Relaxed structures: AlAs/In0.25Al0.125Ga0.625P on GaAs(001)

Each layer is strained to the substrate's lattice, and an alloy is one quasirandom cell.

A superlattice of the two layers (Al28As24Ga13In7P24), relaxed in r2SCAN:
96
Lattice="7.9917 0 0 0 7.9917 0 0 0 33.3981" pbc="T T T"
Al 0.02 7.969 0.705
Al 3.976 7.969 0.711
Al 0.021 4.011 0.752
Al 3.975 4.012 0.753
As 5.994 3.998 2.135
As 1.996 7.966 2.147
As 5.995 7.986 2.103
As 1.997 4.017 2.18
Al 1.998 1.99 3.547
Al 5.994 1.99 3.534
Al 5.994 5.999 3.541
Al 1.998 5.999 3.588
As 4 1.994 4.959
As 7.988 1.995 4.959
As 4.008 5.996 4.975
As 7.98 5.996 4.976
Al 4 0.003 6.38
Al 7.988 0.003 6.38
Al 4 3.992 6.38
Al 7.988 3.992 6.38
As 1.998 0.001 7.787
As 5.994 0.002 7.793
As 1.998 3.996 7.796
As 5.994 3.995 7.802
Al 1.997 1.992 9.206
Al 5.995 1.992 9.208
Al 1.997 6 9.208
Al 5.994 6.001 9.21
As 3.997 1.987 10.617
As 7.99 1.986 10.62
As 0 6.007 10.627
As 3.996 6.007 10.624
Al 3.999 3.993 12.009
Al 7.988 3.993 12.014
Al 3.998 0.006 12.058
Al 7.989 0.006 12.062
As 2 3.985 13.406
As 5.991 3.993 13.422
As 2 0.015 13.48
As 5.991 0.007 13.494
Al 2.003 5.963 14.829
Al 2.002 2.034 14.879
Al 5.988 2.033 14.885
Al 5.987 5.964 14.867
As 0.019 5.912 16.229
As 3.974 5.895 16.248
As 0.001 2.087 16.281
As 3.992 2.1 16.299
Ga 0.017 4.026 17.76
Al 3.974 4.024 17.8
In 0.026 7.971 17.794
In 3.968 7.97 17.797
P 6.012 4.097 19.062
P 1.972 3.999 19.155
P 5.995 7.885 19.267
P 1.995 7.99 19.366
Al 1.973 2.046 20.574
In 6.019 2.05 20.558
Ga 1.979 5.942 20.577
Ga 6.017 5.937 20.567
P 4 5.882 21.848
P 3.9 2.108 21.917
P 0.001 5.976 21.939
P 0.093 2.004 22.012
Ga 0.014 4.006 23.287
Ga 3.982 4.01 23.279
Ga 0.015 7.975 23.308
In 3.983 7.975 23.285
P 1.998 4.01 24.598
P 5.994 3.996 24.575
P 6.088 0.001 24.707
P 1.906 7.984 24.731
Ga 6.013 2.05 25.959
Ga 1.98 2.052 25.963
Ga 1.981 5.946 25.957
Ga 6.014 5.944 25.952
P 3.987 5.899 27.229
P 0 2.112 27.295
P 3.997 2.095 27.257
P 0.011 5.881 27.268
Ga 0.014 4.014 28.7
Al 3.981 4.015 28.659
In 0.021 7.977 28.677
In 3.976 7.977 28.668
P 5.984 4.087 29.97
P 2.008 3.992 30.05
P 5.991 7.893 30.146
P 2.001 0.001 30.228
Ga 5.992 5.948 31.448
Ga 2 5.953 31.448
Al 1.999 2.033 31.458
In 5.991 2.039 31.462
P 0.002 5.964 32.78
P 3.994 5.966 32.785
P 0.102 2.018 32.868
P 3.892 2.017 32.874
